Relaxed structures: Im-3m Li(110) on Cmcm HfGe2(021)

11 cells of Li(110) on 3 of HfGe2(021), with [1-12] along [1-12]; the film is strained by +2.0% and −1.1% in the plane and +0.4% along its normal. The learned potential PET-MAD placed the film on the substrate, for up to three pairs of terminations. DFT then relaxed up to 6 Å on each side of the interface, with the rest of the substrate held and the rest of the film rigid, and the same atoms of each slab alone.

The interface (Ge48Hf24Li55), relaxed in r2SCAN+rVV10:
127
Lattice="-1.8899 8.3498 0 -11.3392 0 0 0 0 38.4" pbc="T T F"
Ge -9.446 5.053 7.33
Ge -5.666 5.053 7.33
Ge -1.886 5.053 7.33
Ge -9.445 1.212 7.588
Ge -5.665 1.212 7.588
Ge -1.885 1.212 7.588
Hf -11.339 6.831 8.517
Hf -7.559 6.831 8.517
Hf -3.779 6.831 8.517
Hf -11.341 3.294 8.691
Hf -7.561 3.294 8.691
Hf -3.781 3.294 8.691
Ge -11.336 0.497 9.21
Ge -7.556 0.497 9.21
Ge -3.777 0.497 9.21
Ge -9.45 5.274 9.814
Ge -5.671 5.274 9.814
Ge -1.891 5.274 9.814
Ge -9.451 2.855 10.628
Ge -5.671 2.855 10.628
Ge -1.891 2.855 10.628
Ge -11.339 7.943 11.078
Ge -7.559 7.943 11.078
Ge -3.779 7.943 11.078
Hf -11.341 5.174 11.811
Hf -7.561 5.174 11.811
Hf -3.781 5.174 11.811
Hf -11.341 1.496 12.061
Hf -7.561 1.496 12.061
Hf -3.781 1.496 12.061
Ge -9.449 7.091 12.741
Ge -5.67 7.091 12.741
Ge -1.89 7.091 12.741
Ge -9.449 3.712 13.139
Ge -5.67 3.712 13.139
Ge -1.89 3.712 13.139
Ge -9.449 1.294 14.017
Ge -5.67 1.294 14.017
Ge -1.89 1.294 14.017
Ge -11.339 6.265 14.415
Ge -7.559 6.265 14.415
Ge -3.78 6.265 14.415
Hf -11.335 3.492 15.127
Hf -7.561 3.491 15.122
Hf -3.778 3.49 15.125
Hf -9.456 8.204 15.369
Hf -5.673 8.197 15.36
Hf -1.891 8.196 15.362
Ge -9.458 5.424 16.066
Ge -5.669 5.411 16.059
Ge -1.891 5.407 16.088
Ge -1.89 2.083 16.536
Ge -9.454 2.096 16.551
Ge -5.673 2.108 16.557
Ge -11.355 8.035 17.335
Ge -3.773 8 17.314
Ge -7.557 8.05 17.323
Ge -11.335 4.538 17.924
Ge -3.786 4.526 17.924
Ge -7.575 4.557 17.877
Hf -11.368 1.733 18.497
Hf -3.755 1.737 18.5
Hf -7.57 1.767 18.532
Hf -9.454 6.591 18.54
Hf -5.691 6.552 18.524
Hf -1.886 6.526 18.585
Ge -9.406 3.845 19.557
Ge -5.754 3.827 19.571
Ge -1.876 3.778 19.571
Ge -3.778 8.241 19.812
Ge -7.552 8.328 19.841
Ge -11.362 8.338 19.855
Li -3.976 5.407 20.736
Li -10.997 5.577 20.884
Li -7.63 5.762 20.861
Li -1.943 1.91 21.319
Li -5.044 2.084 21.34
Li -10.242 2.18 21.362
Li -7.59 0.021 21.509
Li -7.612 3.069 21.465
Li -1.904 7.775 21.512
Li -5.632 7.857 21.453
Li -1.835 4.573 22.026
Li -5.838 5.1 23.542
Li -8.924 4.456 23.733
Li -11.361 6.715 23.818
Li -8.213 7.381 23.848
Li -0.761 0.811 23.941
Li -9.161 1.325 23.917
Li -3.404 2.976 23.923
Li -6.335 2.025 24.009
Li -11.664 3.614 24.034
Li -3.04 6.186 23.985
Li -3.564 0.039 24.09
Li -7.885 0.263 26.33
Li -4.965 1.022 26.33
Li -2.044 1.782 26.33
Li -10.463 2.541 26.33
Li -7.542 3.3 26.33
Li -4.621 4.059 26.33
Li -1.7 4.818 26.33
Li -10.119 5.577 26.33
Li -7.198 6.336 26.33
Li -4.277 7.095 26.33
Li -12.696 7.854 26.33
Li -0.757 0.643 28.754
Li -9.176 1.402 28.754
Li -6.255 2.161 28.754
Li -3.334 2.92 28.754
Li -11.753 3.679 28.754
Li -8.832 4.438 28.754
Li -5.912 5.197 28.754
Li -2.991 5.956 28.754
Li -11.409 6.715 28.754
Li -8.489 7.475 28.754
Li -5.568 8.234 28.754
Li -7.886 0.272 31.125
Li -4.965 1.031 31.125
Li -2.045 1.79 31.125
Li -10.463 2.549 31.125
Li -7.542 3.308 31.125
Li -4.622 4.067 31.125
Li -1.701 4.826 31.125
Li -10.119 5.585 31.125
Li -7.199 6.344 31.125
Li -4.278 7.103 31.125
Li -12.696 7.862 31.125

The strained slab of Im-3m Li(110) alone (Li55), relaxed in r2SCAN+rVV10:
55
Lattice="-1.8899 8.3498 0 -11.3392 0 0 0 0 23.04" pbc="T T F"
Li -7.895 0.278 6.728
Li -4.974 1.037 6.728
Li -2.054 1.796 6.728
Li -10.472 2.555 6.728
Li -7.551 3.314 6.728
Li -4.631 4.073 6.728
Li -1.71 4.832 6.728
Li -10.129 5.591 6.728
Li -7.208 6.35 6.728
Li -4.287 7.109 6.728
Li -12.706 7.868 6.728
Li -0.764 0.651 9.097
Li -9.183 1.41 9.097
Li -6.262 2.169 9.097
Li -3.341 2.928 9.097
Li -11.76 3.687 9.097
Li -8.839 4.446 9.097
Li -5.919 5.205 9.097
Li -2.998 5.964 9.097
Li -11.416 6.723 9.097
Li -8.496 7.482 9.097
Li -5.575 8.241 9.097
Li -7.894 0.269 11.517
Li -4.973 1.028 11.517
Li -2.053 1.787 11.517
Li -10.471 2.546 11.517
Li -7.55 3.305 11.517
Li -4.63 4.064 11.517
Li -1.709 4.823 11.517
Li -10.127 5.582 11.517
Li -7.207 6.341 11.517
Li -4.286 7.1 11.517
Li -12.704 7.859 11.517
Li -0.766 0.648 13.941
Li -9.184 1.407 13.941
Li -6.264 2.166 13.941
Li -3.343 2.925 13.941
Li -11.762 3.684 13.941
Li -8.841 4.444 13.941
Li -5.92 5.203 13.941
Li -2.999 5.962 13.941
Li -11.418 6.721 13.941
Li -8.497 7.48 13.941
Li -5.577 8.239 13.941
Li -7.894 0.277 16.312
Li -4.974 1.036 16.312
Li -2.053 1.795 16.312
Li -10.472 2.554 16.312
Li -7.551 3.313 16.312
Li -4.63 4.072 16.312
Li -1.709 4.831 16.312
Li -10.128 5.59 16.312
Li -7.207 6.349 16.312
Li -4.287 7.109 16.312
Li -12.705 7.868 16.312
